Relaxed surfaces of ZrAs2Zn (Pmmn)

Miller indices refer to the conventional cell with roughly a = 3.7 Å, b = 3.7 Å, c = 10.7 Å. A slab's termination, or an adsorbate's site, needn't be the most stable one. Unless it was free, the lattice is the bulk crystal's, which may come from another functional.

A (001) slab (4 As, 2 Zn and 2 Zr atoms), relaxed in r2SCAN:
8
Lattice="3.6597 0 0 0 3.7653 0 0 0 23.663" pbc="T T F"
Zn 0.915 0.941 7.694
As 2.745 2.824 7.782
Zr 0.915 2.824 9.987
As 2.745 0.941 10.792
As 0.915 2.824 12.871
Zr 2.745 0.941 13.676
As 0.915 0.941 15.881
Zn 2.745 2.824 15.969

A (001) slab (4 As, 2 Zn and 2 Zr atoms), relaxed in r2SCAN:
8
Lattice="3.6597 0 0 0 3.7653 0 0 0 23.8431" pbc="T T F"
As 0.915 2.824 7.534
Zr 2.745 0.941 8.37
As 0.915 0.941 10.472
Zn 2.745 2.824 10.824
Zn 0.915 0.941 13.019
As 2.745 2.824 13.372
Zr 0.915 2.824 15.473
As 2.745 0.941 16.309
